Relaxed structures from a DFT study of an adlayer of CO on Si-terminated TiSi(210) (axes b < c < a)

They can include metastable forms and reference structures, such as a clean host or a free molecule. Learned potentials proposed many of the starting structures, and made any amorphous part.

A slab (C9O9Si32Ti32), relaxed in rev-vdW-DF2 with the first 36 atoms held:
82
Lattice="10.9641 0 0 -4.5495 8.8918 0 0 0 25" pbc="T T F"
Si -0.157 1.901 6
Si 4.657 3.206 6
Si -2.432 6.347 6
Si 2.382 7.652 6
Ti 2.087 3.151 6.142
Ti 6.984 4.295 6.142
Ti -0.188 7.597 6.142
Ti 4.709 8.741 6.142
Ti 1.447 0.019 6.636
Ti 6.344 1.162 6.636
Ti -0.828 4.465 6.636
Ti 4.069 5.608 6.636
Si 3.774 1.107 6.778
Si 8.588 2.413 6.778
Si 1.499 5.553 6.778
Si 6.313 6.859 6.778
Si 8.401 0.67 8.426
Si 2.251 1.975 8.426
Si 6.126 5.116 8.426
Si -0.024 6.421 8.426
Ti -0.319 1.92 8.568
Ti 4.578 3.064 8.568
Ti -2.594 6.366 8.568
Ti 2.303 7.51 8.568
Ti 7.73 3.234 9.062
Ti 1.663 4.377 9.062
Ti 5.455 7.68 9.062
Ti -0.612 8.823 9.062
Si 6.182 1.181 9.204
Si -0.907 4.322 9.204
Si 3.907 5.627 9.204
Si -3.182 8.768 9.204
Si -0.155 0.744 10.852
Si 3.72 3.885 10.852
Si -2.43 5.19 10.852
Si 1.445 8.331 10.852
Ti 8.227 0.694 11.009
Ti 2.168 1.823 11.019
Ti 5.959 5.122 11.013
Ti -0.106 6.281 11.025
Ti 5.339 2.002 11.495
Ti -0.736 3.144 11.489
Ti 3.045 6.445 11.48
Ti -3.016 7.605 11.505
Si 1.522 4.354 11.62
Si 5.352 7.574 11.597
Si 7.643 3.121 11.651
Si -0.757 8.824 11.676
Ti -0.221 0.595 13.417
Si 1.318 2.711 13.417
Si 6.171 3.939 13.417
Ti -2.505 5.095 13.433
Si -0.951 7.139 13.434
Si 3.892 8.35 13.375
Ti 3.603 3.918 13.459
Ti 1.336 8.344 13.455
Ti 0.689 5.273 13.806
Ti 5.567 6.36 13.779
Ti 7.922 1.93 13.949
Ti 2.897 0.773 14.038
Si 5.214 1.853 14.1
Si -0.882 3.265 14.12
Si 2.982 6.302 14.091
Si -3.218 7.59 14.118
C 9.339 1.165 15.141
C 3.715 4.015 15.542
C -2.501 5.212 15.518
C 1.743 8.366 15.502
C 1.949 1.663 15.656
O 10.185 0.631 15.805
C 7.167 2.478 15.808
C -1.147 8.63 15.755
C 0.742 5.33 15.918
C 5.508 6.599 15.874
O 1.503 2.08 16.637
O 1.963 8.365 16.637
O 3.779 4.061 16.694
O -2.49 5.277 16.671
O -0.973 8.117 16.776
O 6.844 2.753 16.88
O 5.478 6.706 17.015
O 0.791 5.342 17.062

A slab (C10O10Si32Ti32), relaxed in rev-vdW-DF2 with the first 36 atoms held:
84
Lattice="10.9641 0 0 -4.5495 8.8918 0 0 0 25" pbc="T T F"
Si -0.157 1.901 6
Si 4.657 3.206 6
Si -2.432 6.347 6
Si 2.382 7.652 6
Ti 2.087 3.151 6.142
Ti 6.984 4.295 6.142
Ti -0.188 7.597 6.142
Ti 4.709 8.741 6.142
Ti 1.447 0.019 6.636
Ti 6.344 1.162 6.636
Ti -0.828 4.465 6.636
Ti 4.069 5.608 6.636
Si 3.774 1.107 6.778
Si 8.588 2.413 6.778
Si 1.499 5.553 6.778
Si 6.313 6.859 6.778
Si 8.401 0.67 8.426
Si 2.251 1.975 8.426
Si 6.126 5.116 8.426
Si -0.024 6.421 8.426
Ti -0.319 1.92 8.568
Ti 4.578 3.064 8.568
Ti -2.594 6.366 8.568
Ti 2.303 7.51 8.568
Ti 7.73 3.234 9.062
Ti 1.663 4.377 9.062
Ti 5.455 7.68 9.062
Ti -0.612 8.823 9.062
Si 6.182 1.181 9.204
Si -0.907 4.322 9.204
Si 3.907 5.627 9.204
Si -3.182 8.768 9.204
Si -0.155 0.744 10.852
Si 3.72 3.885 10.852
Si -2.43 5.19 10.852
Si 1.445 8.331 10.852
Ti 8.236 0.686 11.017
Ti 2.171 1.829 11.013
Ti 5.951 5.142 11.02
Ti -0.106 6.268 11.023
Ti 5.315 2.002 11.478
Ti -0.741 3.155 11.485
Ti 3.07 6.452 11.506
Ti -3.008 7.59 11.497
Si 7.621 3.134 11.614
Si -0.752 8.799 11.618
Si 1.521 4.378 11.651
Si 5.379 7.561 11.663
Si 1.328 2.678 13.385
Ti 3.566 3.89 13.446
Si 6.177 3.927 13.406
Ti -2.477 5.069 13.443
Si -0.957 7.174 13.418
Si 3.895 8.385 13.401
Ti -0.204 0.63 13.457
Ti 1.337 8.406 13.466
Ti 2.951 0.801 13.807
Ti 7.834 1.905 13.792
Ti 0.628 5.224 13.981
Ti 5.553 6.354 14.018
Si 5.227 1.892 14.087
Si -0.941 3.117 14.052
Si 2.936 6.297 14.128
Si -3.167 7.61 14.14
C -0.015 0.771 15.527
C 3.462 3.736 15.518
C -2.299 5.068 15.514
C 1.632 8.74 15.497
C 0.195 6.377 15.638
C 0.629 4.086 15.701
C 5.908 5.155 15.675
C 4.841 7.27 15.727
C 3.128 0.661 15.904
C 8.111 2.106 15.872
O 1.761 8.869 16.64
O 0.074 0.842 16.674
O 3.427 3.66 16.668
O 6.035 4.61 16.684
O -2.216 5.063 16.665
O -0.055 6.812 16.678
O 0.63 3.608 16.758
O 4.49 7.672 16.754
O 3.223 0.608 17.044
O 8.265 2.209 17.003

A slab (C10O10Si32Ti32), relaxed in rev-vdW-DF2 with the first 36 atoms held:
84
Lattice="10.9641 0 0 -4.5495 8.8918 0 0 0 25" pbc="T T F"
Si -0.157 1.901 6
Si 4.657 3.206 6
Si -2.432 6.347 6
Si 2.382 7.652 6
Ti 2.087 3.151 6.142
Ti 6.984 4.295 6.142
Ti -0.188 7.597 6.142
Ti 4.709 8.741 6.142
Ti 1.447 0.019 6.636
Ti 6.344 1.162 6.636
Ti -0.828 4.465 6.636
Ti 4.069 5.608 6.636
Si 3.774 1.107 6.778
Si 8.588 2.413 6.778
Si 1.499 5.553 6.778
Si 6.313 6.859 6.778
Si 8.401 0.67 8.426
Si 2.251 1.975 8.426
Si 6.126 5.116 8.426
Si -0.024 6.421 8.426
Ti -0.319 1.92 8.568
Ti 4.578 3.064 8.568
Ti -2.594 6.366 8.568
Ti 2.303 7.51 8.568
Ti 7.73 3.234 9.062
Ti 1.663 4.377 9.062
Ti 5.455 7.68 9.062
Ti -0.612 8.823 9.062
Si 6.182 1.181 9.204
Si -0.907 4.322 9.204
Si 3.907 5.627 9.204
Si -3.182 8.768 9.204
Si -0.155 0.744 10.852
Si 3.72 3.885 10.852
Si -2.43 5.19 10.852
Si 1.445 8.331 10.852
Ti 8.235 0.686 11.017
Ti 2.171 1.828 11.012
Ti 5.95 5.142 11.021
Ti -0.106 6.267 11.023
Ti 5.313 2.001 11.479
Ti -0.743 3.155 11.485
Ti 3.068 6.451 11.505
Ti -3.011 7.589 11.496
Si 7.619 3.134 11.614
Si -0.753 8.797 11.617
Si 1.52 4.377 11.651
Si 5.377 7.56 11.663
Si 1.325 2.675 13.384
Ti 3.563 3.888 13.446
Si 6.173 3.925 13.408
Ti -2.481 5.063 13.443
Si -0.962 7.17 13.415
Si 3.89 8.383 13.399
Ti -0.207 0.626 13.457
Ti 1.331 8.401 13.466
Ti 2.947 0.798 13.806
Ti 7.83 1.901 13.789
Ti 0.621 5.219 13.981
Ti 5.547 6.354 14.019
Si 5.225 1.888 14.087
Si -0.944 3.111 14.051
Si 2.929 6.294 14.127
Si -3.17 7.605 14.141
C -0.019 0.764 15.527
C 3.461 3.732 15.518
C -2.311 5.02 15.514
C 1.599 8.719 15.504
C 0.155 6.362 15.636
C 0.629 4.078 15.698
C 5.896 5.167 15.687
C 4.822 7.279 15.718
C 3.108 0.662 15.906
C 8.094 2.058 15.876
O 1.712 8.843 16.648
O 0.067 0.832 16.675
O 3.426 3.655 16.669
O 6.018 4.63 16.699
O -2.231 4.992 16.665
O -0.112 6.795 16.673
O 4.463 7.686 16.741
O 0.632 3.596 16.753
O 3.193 0.612 17.046
O 8.24 2.14 17.009

A slab (C10O10Si32Ti32), relaxed in rev-vdW-DF2 with the first 36 atoms held:
84
Lattice="10.9641 0 0 -4.5495 8.8918 0 0 0 25" pbc="T T F"
Si -0.157 1.901 6
Si 4.657 3.206 6
Si -2.432 6.347 6
Si 2.382 7.652 6
Ti 2.087 3.151 6.142
Ti 6.984 4.295 6.142
Ti -0.188 7.597 6.142
Ti 4.709 8.741 6.142
Ti 1.447 0.019 6.636
Ti 6.344 1.162 6.636
Ti -0.828 4.465 6.636
Ti 4.069 5.608 6.636
Si 3.774 1.107 6.778
Si 8.588 2.413 6.778
Si 1.499 5.553 6.778
Si 6.313 6.859 6.778
Si 8.401 0.67 8.426
Si 2.251 1.975 8.426
Si 6.126 5.116 8.426
Si -0.024 6.421 8.426
Ti -0.319 1.92 8.568
Ti 4.578 3.064 8.568
Ti -2.594 6.366 8.568
Ti 2.303 7.51 8.568
Ti 7.73 3.234 9.062
Ti 1.663 4.377 9.062
Ti 5.455 7.68 9.062
Ti -0.612 8.823 9.062
Si 6.182 1.181 9.204
Si -0.907 4.322 9.204
Si 3.907 5.627 9.204
Si -3.182 8.768 9.204
Si -0.155 0.744 10.852
Si 3.72 3.885 10.852
Si -2.43 5.19 10.852
Si 1.445 8.331 10.852
Ti 8.23 0.679 11.024
Ti 2.168 1.827 11.008
Ti 5.955 5.124 11.024
Ti -0.107 6.274 11.011
Ti 5.339 2.002 11.5
Ti -0.74 3.144 11.469
Ti 3.062 6.448 11.5
Ti -3.015 7.59 11.469
Si 1.523 4.356 11.613
Si -0.751 8.803 11.618
Si 7.648 3.115 11.665
Si 5.372 7.56 11.662
Ti -0.234 0.689 13.444
Si 1.3 2.716 13.401
Si 6.159 3.912 13.406
Ti -2.509 5.133 13.445
Si -0.965 7.162 13.413
Si 3.887 8.354 13.402
Ti 3.536 3.878 13.457
Ti 1.268 8.334 13.457
Ti 2.926 0.809 13.793
Ti 0.655 5.257 13.787
Ti 7.831 1.895 14.001
Ti 5.554 6.344 13.997
Si -3.187 7.663 14.037
Si -0.913 3.223 14.05
Si 5.22 1.864 14.154
Si 2.944 6.308 14.153
C -0.105 1.204 15.463
C 3.106 3.546 15.458
C -2.396 5.628 15.469
C 0.915 8.072 15.486
C 7.91 0.587 15.599
C 5.506 5.058 15.609
C 8.001 2.862 15.823
C 5.871 7.306 15.8
C 2.781 0.467 15.868
C 0.525 5.028 15.877
O 8.011 0.02 16.604
O -0.025 1.49 16.584
O 2.905 3.385 16.585
O 5.558 4.501 16.623
O -2.321 5.904 16.591
O 0.759 7.947 16.623
O 8.121 3.183 16.924
O 6.061 7.618 16.896
O 2.699 0.28 16.995
O 0.452 4.902 17.013

A slab (C10O10Si32Ti32), relaxed in rev-vdW-DF2 with the first 36 atoms held:
84
Lattice="10.9641 0 0 -4.5495 8.8918 0 0 0 25" pbc="T T F"
Si -0.157 1.901 6
Si 4.657 3.206 6
Si -2.432 6.347 6
Si 2.382 7.652 6
Ti 2.087 3.151 6.142
Ti 6.984 4.295 6.142
Ti -0.188 7.597 6.142
Ti 4.709 8.741 6.142
Ti 1.447 0.019 6.636
Ti 6.344 1.162 6.636
Ti -0.828 4.465 6.636
Ti 4.069 5.608 6.636
Si 3.774 1.107 6.778
Si 8.588 2.413 6.778
Si 1.499 5.553 6.778
Si 6.313 6.859 6.778
Si 8.401 0.67 8.426
Si 2.251 1.975 8.426
Si 6.126 5.116 8.426
Si -0.024 6.421 8.426
Ti -0.319 1.92 8.568
Ti 4.578 3.064 8.568
Ti -2.594 6.366 8.568
Ti 2.303 7.51 8.568
Ti 7.73 3.234 9.062
Ti 1.663 4.377 9.062
Ti 5.455 7.68 9.062
Ti -0.612 8.823 9.062
Si 6.182 1.181 9.204
Si -0.907 4.322 9.204
Si 3.907 5.627 9.204
Si -3.182 8.768 9.204
Si -0.155 0.744 10.852
Si 3.72 3.885 10.852
Si -2.43 5.19 10.852
Si 1.445 8.331 10.852
Ti 8.23 0.679 11.024
Ti 2.167 1.828 11.01
Ti 5.955 5.125 11.024
Ti -0.107 6.274 11.01
Ti 5.338 2.003 11.499
Ti -0.74 3.145 11.468
Ti 3.063 6.449 11.5
Ti -3.015 7.59 11.469
Si 1.523 4.356 11.616
Si -0.752 8.803 11.615
Si 7.646 3.115 11.663
Si 5.372 7.561 11.663
Ti -0.236 0.689 13.445
Si 1.304 2.717 13.408
Si 6.159 3.911 13.403
Ti -2.51 5.135 13.445
Si -0.971 7.163 13.406
Si 3.884 8.357 13.404
Ti 3.538 3.885 13.457
Ti 1.263 8.33 13.457
Ti 2.927 0.812 13.789
Ti 0.652 5.257 13.789
Ti 7.828 1.899 13.998
Si -0.914 3.222 14.043
Ti 5.553 6.344 13.999
Si -3.189 7.668 14.044
Si 5.217 1.865 14.152
Si 2.943 6.311 14.153
C -0.122 1.196 15.466
C 3.148 3.597 15.474
C -2.396 5.647 15.466
C 0.863 8.035 15.471
C 7.834 0.601 15.604
C 5.576 5.044 15.603
C 8.079 2.865 15.81
C 5.782 7.311 15.814
C 2.783 0.542 15.874
C 0.509 4.978 15.873
O 7.907 0.038 16.614
O -0.047 1.479 16.587
O 2.969 3.459 16.607
O 5.656 4.48 16.612
O -2.321 5.931 16.587
O 0.678 7.893 16.603
O 8.236 3.183 16.908
O 5.93 7.629 16.913
O 2.703 0.393 17.007
O 0.429 4.824 17.005

A slab (C13O13Si32Ti32), relaxed in rev-vdW-DF2 with the first 36 atoms held:
90
Lattice="10.9641 0 0 -4.5495 8.8918 0 0 0 25" pbc="T T F"
Si -0.157 1.901 6
Si 4.657 3.206 6
Si -2.432 6.347 6
Si 2.382 7.652 6
Ti 2.087 3.151 6.142
Ti 6.984 4.295 6.142
Ti -0.188 7.597 6.142
Ti 4.709 8.741 6.142
Ti 1.447 0.019 6.636
Ti 6.344 1.162 6.636
Ti -0.828 4.465 6.636
Ti 4.069 5.608 6.636
Si 3.774 1.107 6.778
Si 8.588 2.413 6.778
Si 1.499 5.553 6.778
Si 6.313 6.859 6.778
Si 8.401 0.67 8.426
Si 2.251 1.975 8.426
Si 6.126 5.116 8.426
Si -0.024 6.421 8.426
Ti -0.319 1.92 8.568
Ti 4.578 3.064 8.568
Ti -2.594 6.366 8.568
Ti 2.303 7.51 8.568
Ti 7.73 3.234 9.062
Ti 1.663 4.377 9.062
Ti 5.455 7.68 9.062
Ti -0.612 8.823 9.062
Si 6.182 1.181 9.204
Si -0.907 4.322 9.204
Si 3.907 5.627 9.204
Si -3.182 8.768 9.204
Si -0.155 0.744 10.852
Si 3.72 3.885 10.852
Si -2.43 5.19 10.852
Si 1.445 8.331 10.852
Ti 8.232 0.688 11.016
Ti 2.175 1.83 10.991
Ti 5.954 5.144 11.023
Ti -0.104 6.263 11.015
Ti 5.317 1.986 11.489
Ti -0.74 3.15 11.491
Ti 3.059 6.46 11.522
Ti -3.039 7.583 11.499
Si 7.632 3.119 11.631
Si 1.524 4.386 11.629
Si 5.356 7.567 11.643
Si -0.77 8.783 11.607
Si 1.342 2.691 13.323
Si 6.137 3.974 13.347
Ti -2.488 5.03 13.446
Si -0.951 7.143 13.372
Ti 1.335 8.368 13.437
Si 3.897 8.412 13.409
Ti -0.113 0.607 13.457
Ti 3.557 3.885 13.451
Ti 2.924 0.775 13.777
Ti 7.783 1.942 13.947
Ti 0.602 5.194 13.927
Ti 5.548 6.411 13.949
Si 5.154 1.869 14.026
Si -0.909 3.1 14.05
Si 2.924 6.283 14.274
Si -3.13 7.531 14.264
C 0.489 1.035 15.364
C 3.52 3.551 15.487
C -2.392 4.744 15.505
C -0.016 6.351 15.494
C 5.207 7.64 15.533
C 1.662 8.643 15.455
C 6.629 2.462 15.587
C 8.768 1.747 15.744
C 0.688 4.208 15.724
C 3.461 0.666 15.788
C 5.734 5.473 15.762
C -2.985 7.427 16.149
C 2.852 6.242 16.152
O 0.747 1.223 16.484
O -0.318 6.798 16.525
O 3.512 3.418 16.635
O 4.989 8.082 16.591
O 1.804 8.735 16.603
O 6.254 2.648 16.676
O -2.335 4.619 16.654
O 0.694 3.853 16.826
O 3.686 0.661 16.915
O 9.091 1.806 16.853
O 5.789 5.183 16.877
O 2.8 6.068 17.28
O -3.078 7.397 17.286

A slab (C13O13Si32Ti32), relaxed in rev-vdW-DF2 with the first 36 atoms held:
90
Lattice="10.9641 0 0 -4.5495 8.8918 0 0 0 25" pbc="T T F"
Si -0.157 1.901 6
Si 4.657 3.206 6
Si -2.432 6.347 6
Si 2.382 7.652 6
Ti 2.087 3.151 6.142
Ti 6.984 4.295 6.142
Ti -0.188 7.597 6.142
Ti 4.709 8.741 6.142
Ti 1.447 0.019 6.636
Ti 6.344 1.162 6.636
Ti -0.828 4.465 6.636
Ti 4.069 5.608 6.636
Si 3.774 1.107 6.778
Si 8.588 2.413 6.778
Si 1.499 5.553 6.778
Si 6.313 6.859 6.778
Si 8.401 0.67 8.426
Si 2.251 1.975 8.426
Si 6.126 5.116 8.426
Si -0.024 6.421 8.426
Ti -0.319 1.92 8.568
Ti 4.578 3.064 8.568
Ti -2.594 6.366 8.568
Ti 2.303 7.51 8.568
Ti 7.73 3.234 9.062
Ti 1.663 4.377 9.062
Ti 5.455 7.68 9.062
Ti -0.612 8.823 9.062
Si 6.182 1.181 9.204
Si -0.907 4.322 9.204
Si 3.907 5.627 9.204
Si -3.182 8.768 9.204
Si -0.155 0.744 10.852
Si 3.72 3.885 10.852
Si -2.43 5.19 10.852
Si 1.445 8.331 10.852
Ti 8.233 0.695 10.997
Ti 2.16 1.823 11.023
Ti 5.951 5.139 11.011
Ti -0.11 6.284 11.025
Ti 5.349 2.025 11.455
Ti -0.743 3.143 11.5
Ti 3.046 6.442 11.49
Ti -3.007 7.604 11.504
Si 7.641 3.124 11.633
Si 5.359 7.556 11.613
Si 1.509 4.356 11.652
Si -0.761 8.863 11.703
Si 6.149 3.973 13.336
Si 3.855 8.402 13.313
Si 1.349 2.619 13.425
Ti 3.577 3.895 13.437
Ti -2.458 5.03 13.442
Si -0.963 7.154 13.385
Ti 1.325 8.398 13.431
Ti -0.258 0.526 13.459
Ti 5.449 6.338 13.944
Si 5.134 1.884 13.998
Ti 7.822 1.96 13.95
Ti 0.624 5.231 13.953
Si 2.863 6.292 14.033
Si -0.874 3.12 14.054
Si -3.247 7.47 14.072
Ti 2.84 0.692 14.385
C 1.991 8.76 15.337
C 10.553 0.003 15.472
C 6.762 2.733 15.539
C 3.666 3.909 15.514
C -2.106 4.967 15.488
C 0.392 6.544 15.532
C 4.212 6.685 15.6
C 8.887 1.996 15.724
C 0.796 4.389 15.818
C 6.258 5.843 15.769
C -2.214 8.17 15.826
C 4.056 0.99 16.004
C 1.856 1.492 15.988
O 6.872 0.003 16.441
O 6.405 3.094 16.585
O -1.955 4.906 16.631
O 0.295 7.006 16.59
O 5.948 8.677 16.607
O 3.711 3.926 16.665
O 3.84 6.811 16.703
O 9.235 2.124 16.826
O 0.796 4.164 16.947
O 6.518 5.777 16.888
O -2.341 7.669 16.874
O 1.44 1.749 17.03
O 4.519 1.106 17.056

A slab (C13O13Si32Ti32), relaxed in rev-vdW-DF2 with the first 36 atoms held:
90
Lattice="10.9641 0 0 -4.5495 8.8918 0 0 0 25" pbc="T T F"
Si -0.157 1.901 6
Si 4.657 3.206 6
Si -2.432 6.347 6
Si 2.382 7.652 6
Ti 2.087 3.151 6.142
Ti 6.984 4.295 6.142
Ti -0.188 7.597 6.142
Ti 4.709 8.741 6.142
Ti 1.447 0.019 6.636
Ti 6.344 1.162 6.636
Ti -0.828 4.465 6.636
Ti 4.069 5.608 6.636
Si 3.774 1.107 6.778
Si 8.588 2.413 6.778
Si 1.499 5.553 6.778
Si 6.313 6.859 6.778
Si 8.401 0.67 8.426
Si 2.251 1.975 8.426
Si 6.126 5.116 8.426
Si -0.024 6.421 8.426
Ti -0.319 1.92 8.568
Ti 4.578 3.064 8.568
Ti -2.594 6.366 8.568
Ti 2.303 7.51 8.568
Ti 7.73 3.234 9.062
Ti 1.663 4.377 9.062
Ti 5.455 7.68 9.062
Ti -0.612 8.823 9.062
Si 6.182 1.181 9.204
Si -0.907 4.322 9.204
Si 3.907 5.627 9.204
Si -3.182 8.768 9.204
Si -0.155 0.744 10.852
Si 3.72 3.885 10.852
Si -2.43 5.19 10.852
Si 1.445 8.331 10.852
Ti 8.229 0.696 11.014
Ti 2.161 1.815 11.027
Ti 5.956 5.143 11.004
Ti -0.11 6.287 11.005
Ti 5.358 2.036 11.461
Ti -0.746 3.134 11.499
Ti 3.033 6.429 11.486
Ti -3.017 7.602 11.51
Si 7.655 3.126 11.634
Si 1.506 4.325 11.622
Si 5.347 7.564 11.627
Si -0.75 8.863 11.706
Si 3.841 8.408 13.344
Ti -0.25 0.571 13.435
Ti 3.606 3.922 13.416
Si 6.176 3.993 13.359
Si -0.953 7.155 13.38
Ti 1.267 8.314 13.446
Si 1.352 2.661 13.453
Ti -2.392 5.052 13.451
Ti 0.631 5.21 13.772
Ti 7.778 1.946 13.944
Si 5.231 1.884 13.999
Si 2.857 6.303 14.02
Ti 5.487 6.385 13.953
Si -3.202 7.548 14.092
Si -0.879 3.089 14.268
Ti 2.918 0.783 14.364
C -1.829 5.427 15.378
C 10.608 0.249 15.479
C 3.928 4.039 15.461
C 1.088 7.892 15.469
C 7.254 3.076 15.563
C 4.273 6.798 15.594
C 7.784 0.916 15.73
C 2.001 1.843 15.812
C 1.171 5.045 15.773
C 6.432 6.119 15.762
C 4.227 1.255 15.881
C -2.076 8.487 15.975
C -0.901 2.939 16.164
O -1.564 5.593 16.5
O 10.557 0.113 16.629
O 6.969 3.498 16.606
O 4.077 4.093 16.604
O 1.017 7.713 16.608
O 3.888 6.948 16.687
O 7.768 0.574 16.828
O 1.595 2.315 16.79
O 4.733 1.443 16.913
O 1.401 5.027 16.899
O 6.731 6.13 16.877
O -2.223 8.075 17.048
O -1.137 2.87 17.279

A slab (C14O14Si32Ti32), relaxed in rev-vdW-DF2 with the first 36 atoms held:
92
Lattice="10.9641 0 0 -4.5495 8.8918 0 0 0 25" pbc="T T F"
Si -0.157 1.901 6
Si 4.657 3.206 6
Si -2.432 6.347 6
Si 2.382 7.652 6
Ti 2.087 3.151 6.142
Ti 6.984 4.295 6.142
Ti -0.188 7.597 6.142
Ti 4.709 8.741 6.142
Ti 1.447 0.019 6.636
Ti 6.344 1.162 6.636
Ti -0.828 4.465 6.636
Ti 4.069 5.608 6.636
Si 3.774 1.107 6.778
Si 8.588 2.413 6.778
Si 1.499 5.553 6.778
Si 6.313 6.859 6.778
Si 8.401 0.67 8.426
Si 2.251 1.975 8.426
Si 6.126 5.116 8.426
Si -0.024 6.421 8.426
Ti -0.319 1.92 8.568
Ti 4.578 3.064 8.568
Ti -2.594 6.366 8.568
Ti 2.303 7.51 8.568
Ti 7.73 3.234 9.062
Ti 1.663 4.377 9.062
Ti 5.455 7.68 9.062
Ti -0.612 8.823 9.062
Si 6.182 1.181 9.204
Si -0.907 4.322 9.204
Si 3.907 5.627 9.204
Si -3.182 8.768 9.204
Si -0.155 0.744 10.852
Si 3.72 3.885 10.852
Si -2.43 5.19 10.852
Si 1.445 8.331 10.852
Ti 8.231 0.695 10.997
Ti 2.158 1.836 11.046
Ti 5.956 5.14 10.998
Ti -0.115 6.282 11.045
Ti 5.343 2.015 11.466
Ti -0.733 3.149 11.513
Ti 3.066 6.46 11.466
Ti -3.006 7.597 11.511
Si 7.639 3.116 11.614
Si 5.364 7.561 11.616
Si 1.511 4.4 11.729
Si -0.764 8.847 11.73
Si 6.122 3.953 13.303
Si 3.849 8.402 13.303
Ti -0.248 0.573 13.403
Ti 3.57 3.886 13.425
Ti -2.526 5.015 13.404
Ti 1.299 8.334 13.423
Si 1.324 2.65 13.462
Si -0.953 7.095 13.457
Ti 7.738 1.893 13.916
Ti 5.459 6.335 13.922
Si 5.127 1.839 14.014
Si 2.863 6.288 14.016
Si -0.977 3.054 14.078
Si -3.258 7.492 14.072
Ti 2.835 0.708 14.398
Ti 0.568 5.168 14.39
C 6.623 2.688 15.445
C 1.626 8.357 15.448
C 10.717 0.455 15.465
C 3.863 3.87 15.457
C 8.43 4.879 15.467
C 4.401 7.184 15.451
C 8.344 1.506 15.858
C -0.076 3.903 15.892
C 6.018 5.87 15.868
C -0.186 6.238 15.945
C -2.378 8.312 15.877
C 4.046 0.952 16.022
C 2.077 1.77 15.956
C 1.804 5.457 15.99
O 6.323 3.087 16.505
O 4.096 7.6 16.501
O 10.701 0.363 16.613
O 4.011 3.86 16.599
O 8.413 4.78 16.614
O 1.788 8.362 16.589
O -0.338 3.476 16.945
O -2.646 7.871 16.924
O 8.505 1.514 16.996
O 1.813 2.204 16.99
O 2.26 5.621 17.042
O 6.163 5.842 17.006
O -0.444 6.679 16.978
O 4.49 1.1 17.079

A slab (C14O14Si32Ti32), relaxed in rev-vdW-DF2 with the first 36 atoms held:
92
Lattice="10.9641 0 0 -4.5495 8.8918 0 0 0 25" pbc="T T F"
Si -0.157 1.901 6
Si 4.657 3.206 6
Si -2.432 6.347 6
Si 2.382 7.652 6
Ti 2.087 3.151 6.142
Ti 6.984 4.295 6.142
Ti -0.188 7.597 6.142
Ti 4.709 8.741 6.142
Ti 1.447 0.019 6.636
Ti 6.344 1.162 6.636
Ti -0.828 4.465 6.636
Ti 4.069 5.608 6.636
Si 3.774 1.107 6.778
Si 8.588 2.413 6.778
Si 1.499 5.553 6.778
Si 6.313 6.859 6.778
Si 8.401 0.67 8.426
Si 2.251 1.975 8.426
Si 6.126 5.116 8.426
Si -0.024 6.421 8.426
Ti -0.319 1.92 8.568
Ti 4.578 3.064 8.568
Ti -2.594 6.366 8.568
Ti 2.303 7.51 8.568
Ti 7.73 3.234 9.062
Ti 1.663 4.377 9.062
Ti 5.455 7.68 9.062
Ti -0.612 8.823 9.062
Si 6.182 1.181 9.204
Si -0.907 4.322 9.204
Si 3.907 5.627 9.204
Si -3.182 8.768 9.204
Si -0.155 0.744 10.852
Si 3.72 3.885 10.852
Si -2.43 5.19 10.852
Si 1.445 8.331 10.852
Ti 8.231 0.695 10.997
Ti 2.158 1.836 11.046
Ti 5.956 5.14 10.998
Ti -0.115 6.282 11.045
Ti 5.343 2.015 11.466
Ti -0.733 3.149 11.513
Ti 3.066 6.46 11.467
Ti -3.006 7.596 11.511
Si 7.639 3.116 11.615
Si 5.365 7.561 11.615
Si 1.511 4.4 11.729
Si -0.764 8.847 11.73
Si 6.122 3.953 13.303
Si 3.85 8.402 13.303
Ti -0.248 0.573 13.403
Ti 3.571 3.886 13.425
Ti -2.525 5.015 13.404
Ti 1.299 8.334 13.423
Si 1.324 2.65 13.462
Si -0.953 7.095 13.457
Ti 7.738 1.893 13.917
Ti 5.46 6.335 13.922
Si 5.128 1.839 14.014
Si 2.864 6.288 14.016
Si -0.976 3.054 14.078
Si -3.258 7.492 14.072
Ti 2.835 0.708 14.398
Ti 0.569 5.168 14.391
C 6.626 2.691 15.445
C 1.627 8.358 15.448
C 10.717 0.456 15.466
C 3.864 3.87 15.457
C 8.432 4.881 15.467
C 4.401 7.184 15.45
C 8.345 1.506 15.86
C -0.074 3.904 15.893
C 6.018 5.87 15.868
C -0.183 6.24 15.946
C -2.378 8.311 15.877
C 4.048 0.953 16.021
C 2.078 1.768 15.957
C 1.806 5.458 15.99
O 6.325 3.09 16.505
O 4.097 7.6 16.501
O 10.701 0.363 16.613
O 4.012 3.858 16.599
O 8.415 4.784 16.614
O 1.79 8.364 16.588
O -0.336 3.477 16.946
O -2.645 7.87 16.924
O 8.505 1.514 16.997
O 1.814 2.203 16.991
O 2.263 5.622 17.042
O 6.162 5.841 17.006
O -0.44 6.683 16.978
O 4.493 1.101 17.077
